Relaxed structures: P43212 Y2Ge2O7(100) on P-3m1 La2O2Se(0001)

1 cell of Y2Ge2O7(100) on 6 of La2O2Se(0001), with [010] along [1-100]; the film is strained by +3.8% and −1.3% in the plane and −0.7% along its normal. The learned potential PET-MAD placed the film on the substrate, for up to three pairs of terminations. DFT then relaxed up to 6 Å on each side of the interface, with the rest of the substrate held and the rest of the film rigid, and the same atoms of each slab alone.

The interface (24 Ge, 36 La, 120 O, 18 Se and 24 Y atoms), relaxed in r2SCAN+rVV10:
222
Lattice="0 7.0564 0 -12.222 0 0 0 0 56" pbc="T T F"
O -8.15 2.351 7.151
O -4.076 2.351 7.151
O -0.002 2.351 7.151
O -10.187 5.879 7.151
O -6.113 5.879 7.151
O -2.039 5.879 7.151
La -10.188 1.176 7.696
La -6.114 1.176 7.696
La -2.04 1.176 7.696
La -8.151 4.704 7.696
La -4.077 4.704 7.696
La -0.003 4.704 7.696
Se -8.149 0.003 9.776
Se -4.075 0.003 9.776
Se -0.001 0.003 9.776
Se -10.186 3.531 9.776
Se -6.112 3.531 9.776
Se -2.038 3.531 9.776
La -8.148 2.352 11.85
La -4.074 2.352 11.85
La 0 2.352 11.85
La -10.185 5.88 11.85
La -6.111 5.88 11.85
La -2.037 5.88 11.85
O -10.185 1.176 12.48
O -6.111 1.176 12.48
O -2.037 1.176 12.48
O -8.148 4.704 12.48
O -4.074 4.704 12.48
O 0 4.704 12.48
O -8.148 2.352 14.25
O -4.074 2.352 14.25
O 0 2.352 14.25
O -10.185 5.88 14.25
O -6.111 5.88 14.25
O -2.037 5.88 14.25
La -10.185 1.176 14.88
La -6.111 1.176 14.88
La -2.037 1.176 14.88
La -8.148 4.704 14.88
La -4.074 4.704 14.88
La 0 4.704 14.88
Se -8.148 0 16.941
Se -4.074 0 16.941
Se 0 0 16.941
Se -10.185 3.528 16.941
Se -6.111 3.528 16.941
Se -2.037 3.528 16.941
La -8.148 2.352 19.002
La -4.074 2.352 19.002
La 0 2.352 19.002
La -10.185 5.88 19.002
La -6.111 5.88 19.002
La -2.037 5.88 19.002
O -10.185 1.176 19.632
O -6.111 1.176 19.632
O -2.037 1.176 19.632
O -8.148 4.704 19.632
O -4.074 4.704 19.632
O 0 4.704 19.632
O -8.148 2.352 21.402
O -4.074 2.352 21.402
O 0 2.352 21.402
O -10.185 5.88 21.402
O -6.111 5.88 21.402
O -2.037 5.88 21.402
La -2.044 1.141 22.013
La -10.186 1.187 22.037
La -6.12 1.198 22.048
La -12.209 4.692 22.031
La -8.133 4.728 22.044
La -4.078 4.696 22.029
Se -4.106 0.018 24.019
Se -2.085 3.327 24.019
Se -10.038 3.576 24.082
Se -12.202 7.045 24.112
Se -6.054 3.583 24.155
Se -8.313 0.16 24.265
La -2.145 5.568 25.907
La -12.012 2.393 25.95
La -6.18 6.123 26.044
O -0.039 4.647 26.263
La -7.853 2.73 26.43
La -10.357 5.7 26.449
La -4.014 2.265 26.494
O -2.55 0.484 26.819
O -6.073 1.279 26.863
O -7.999 5.039 26.938
O -4.354 4.829 26.971
O -1.55 2.739 27.449
O -10.05 3.056 27.357
O -11.512 0.286 28.098
O -1.91 5.253 28.622
Y -1.485 0.576 28.678
Ge -1.002 3.757 28.777
O -4.209 2.898 29.038
O -11.625 4.385 28.954
O -8.03 3.027 29.136
Ge -10.021 3.465 29.082
Y -4.013 5.086 29.107
O -3.707 0.217 29.473
O -1.306 2.48 29.952
O -9.63 4.948 30.092
Y -10.709 0.024 30.184
Ge -4.358 1.645 30.227
O -10.434 2.293 30.316
O -8.443 0.388 30.427
Ge -7.701 1.983 30.529
Y -7.614 5.385 30.684
O -0.713 6.858 30.746
O -6.037 1.442 30.761
O -5.467 5.106 30.842
O -2.955 5.036 31.485
O -3.505 1.849 31.753
O -8.076 3.157 31.831
Ge -1.318 5.656 31.927
Y -1.22 1.884 32.043
O -0.467 4.145 32.074
Y -10.485 3.757 32.187
Ge -4.524 5.178 32.324
O -10.595 6.067 32.414
O -11.249 1.657 32.729
O -7.486 5.695 32.791
O -1.492 6.823 33.202
O -5.053 3.894 33.438
O -4.542 6.471 33.478
Ge -10.623 0.266 33.628
Y -4.341 1.671 33.799
O -6.559 1.399 33.968
Y -7.332 3.608 33.98
Ge -7.413 6.929 34.026
O -2.047 2.288 34.067
O -9.557 3.708 34.223
O -9.035 0.504 34.364
O -12.072 4.058 34.999
O -11.549 0.247 35.105
Ge -1.468 3.413 35.329
O -6.836 5.798 35.288
Y -1.528 0.077 35.371
O -2.342 4.933 35.392
Y -4.545 5.203 35.544
Ge -10.473 3.783 35.705
O -4.432 2.935 35.82
O -3.795 0.366 35.913
O -7.549 3.274 36.151
O -1.363 2.189 36.572
O -9.942 5.102 36.792
O -10.472 2.52 36.904
Ge -4.366 1.662 37.008
Y -10.649 0.262 37.17
O -8.432 0.531 37.347
Ge -7.578 2.058 37.4
Y -7.661 5.381 37.359
O -0.721 6.696 37.443
O -5.435 5.28 37.603
O -5.957 1.423 37.736
O -2.922 4.925 38.377
O -3.444 1.68 38.487
Y -1.241 1.847 38.749
O -8.155 3.188 38.662
Ge -1.303 5.569 38.702
O -0.426 4.051 38.765
Y -10.447 3.78 38.917
Ge -4.52 5.204 39.086
O -10.544 6.05 39.193
O -11.196 1.561 39.285
O -7.435 5.713 39.53
O -1.402 6.789 39.949
O -5.052 3.885 40.173
O -4.508 6.467 40.285
Ge -10.623 0.266 40.382
Y -4.341 1.671 40.553
O -6.559 1.399 40.722
Y -7.332 3.608 40.733
O -2.047 2.288 40.821
Ge -7.413 6.929 40.78
O -9.557 3.708 40.977
O -9.035 0.504 41.117
O -12.072 4.058 41.753
O -11.549 0.247 41.859
O -6.836 5.798 42.042
Y -1.528 0.077 42.125
Ge -1.468 3.413 42.083
O -2.342 4.933 42.146
Y -4.545 5.203 42.298
Ge -10.473 3.783 42.458
O -4.432 2.935 42.573
O -3.795 0.366 42.667
O -7.504 3.284 42.998
O -1.358 2.17 43.31
O -9.923 5.079 43.545
O -10.525 2.522 43.648
Ge -4.336 1.684 43.735
Y -10.645 0.234 43.978
O -8.4 0.583 44.105
Y -7.639 5.444 44.164
O -0.684 6.64 44.189
Ge -7.585 2.112 44.278
O -5.447 5.174 44.354
O -5.897 1.5 44.663
O -2.924 4.837 45.107
O -3.384 1.812 45.173
Y -1.19 1.767 45.466
Y -10.538 3.784 45.526
Ge -1.382 5.633 45.539
O -8.193 3.25 45.563
O -0.482 4.098 45.723
Ge -4.511 5.038 45.844
O -10.45 5.978 45.931
O -11.225 1.519 45.972
O -7.407 5.839 46.312
O -1.685 6.983 46.564
Y -4.778 1.352 46.805
O -5.114 3.648 46.791
O -4.611 6.359 46.919
Ge -10.76 0.172 47.198
Y -7.159 3.908 47.508
O -9.143 0.812 47.591
Ge -7.659 6.941 47.728
O -6.666 1.389 47.819
O -11.731 6.892 48.498
O -7.505 5.587 48.827

The strained slab of P43212 Y2Ge2O7(100) alone (24 Ge, 84 O and 24 Y atoms), relaxed in r2SCAN+rVV10:
132
Lattice="0 7.0564 0 -12.222 0 0 0 0 34.56" pbc="T T F"
O -1.407 2.062 6.543
O -9.29 3.445 6.858
O -2.239 4.901 7.58
Ge -1.231 3.405 7.652
Y -1.719 0.349 7.818
O -11.966 4.329 7.754
Ge -10.319 3.733 8.111
Y -4.195 4.87 8.45
O -3.764 0.104 8.529
O -4.174 2.825 8.485
O -7.078 3.511 8.788
O -1.425 2.277 9.05
O -10.613 2.474 9.387
O -9.852 5.085 9.357
Ge -4.327 1.477 9.515
O -8.351 0.604 9.575
Y -10.535 0.282 9.779
Ge -7.445 2.137 9.779
O -0.658 6.774 9.77
Y -7.665 5.33 9.86
O -5.461 5.421 10.16
O -5.919 1.338 10.262
O -2.951 5.054 10.659
O -3.387 1.553 10.997
Ge -1.266 5.638 11.045
O -8.167 3.123 11.123
Y -1.214 1.905 11.182
O -0.456 4.107 11.22
Y -10.438 3.776 11.318
Ge -4.49 5.252 11.584
O -10.564 6.058 11.662
O -11.149 1.558 11.754
O -7.521 5.687 12.017
O -1.332 6.803 12.338
O -5.024 3.899 12.611
Ge -10.627 0.262 12.848
O -4.432 6.471 12.8
Y -4.344 1.667 13.019
O -6.563 1.395 13.188
Y -7.335 3.604 13.2
Ge -7.417 6.925 13.246
O -2.05 2.284 13.287
O -9.561 3.704 13.444
O -9.039 0.5 13.584
O -12.075 4.054 14.219
O -11.552 0.243 14.325
Ge -1.472 3.409 14.549
O -6.84 5.795 14.508
Y -1.531 0.073 14.591
O -2.346 4.929 14.612
Y -4.548 5.2 14.764
Ge -10.476 3.779 14.925
O -4.436 2.932 15.04
O -3.798 0.362 15.133
O -7.552 3.27 15.371
O -1.366 2.185 15.792
O -9.945 5.098 16.012
O -10.475 2.516 16.125
Ge -4.37 1.658 16.228
Y -10.653 0.258 16.39
O -8.436 0.527 16.568
Ge -7.582 2.054 16.62
Y -7.664 5.378 16.58
O -0.725 6.692 16.663
O -5.439 5.277 16.824
O -5.96 1.419 16.956
O -2.926 4.921 17.597
O -3.447 1.676 17.707
O -8.158 3.184 17.883
Ge -1.306 5.565 17.922
Y -1.244 1.843 17.969
O -0.43 4.047 17.985
Y -10.45 3.776 18.137
Ge -4.524 5.201 18.306
O -10.547 6.046 18.413
O -11.2 1.557 18.506
O -7.438 5.709 18.75
O -1.405 6.785 19.169
O -5.055 3.881 19.393
O -4.511 6.463 19.506
Ge -10.627 0.262 19.602
Y -4.344 1.667 19.773
O -6.563 1.395 19.942
O -2.05 2.284 20.041
Y -7.335 3.604 19.954
Ge -7.417 6.925 20
O -9.561 3.704 20.197
O -9.039 0.5 20.337
O -12.075 4.054 20.973
O -11.552 0.243 21.079
Y -1.531 0.073 21.345
Ge -1.472 3.409 21.303
O -6.84 5.795 21.262
O -2.346 4.929 21.366
Y -4.548 5.2 21.518
Ge -10.476 3.779 21.679
O -4.436 2.932 21.794
O -3.798 0.362 21.887
O -7.507 3.281 22.218
O -1.361 2.166 22.53
O -9.927 5.075 22.765
O -10.528 2.518 22.868
Ge -4.34 1.68 22.955
Y -10.648 0.23 23.198
O -8.403 0.579 23.325
Y -7.643 5.44 23.384
O -0.687 6.636 23.409
Ge -7.588 2.108 23.498
O -5.45 5.17 23.575
O -5.9 1.496 23.883
O -2.928 4.833 24.327
O -3.388 1.808 24.394
Y -1.194 1.763 24.686
Y -10.541 3.78 24.747
O -8.197 3.246 24.784
Ge -1.386 5.629 24.759
O -0.486 4.095 24.944
Ge -4.515 5.035 25.064
O -11.228 1.515 25.192
O -10.454 5.974 25.151
O -7.41 5.835 25.532
O -1.688 6.979 25.784
Y -4.781 1.348 26.025
O -5.117 3.644 26.011
O -4.615 6.356 26.139
Ge -10.763 0.168 26.418
Y -7.162 3.904 26.728
O -9.146 0.808 26.811
Ge -7.662 6.937 26.948
O -6.669 1.385 27.04
O -11.735 6.888 27.718
O -7.509 5.583 28.047
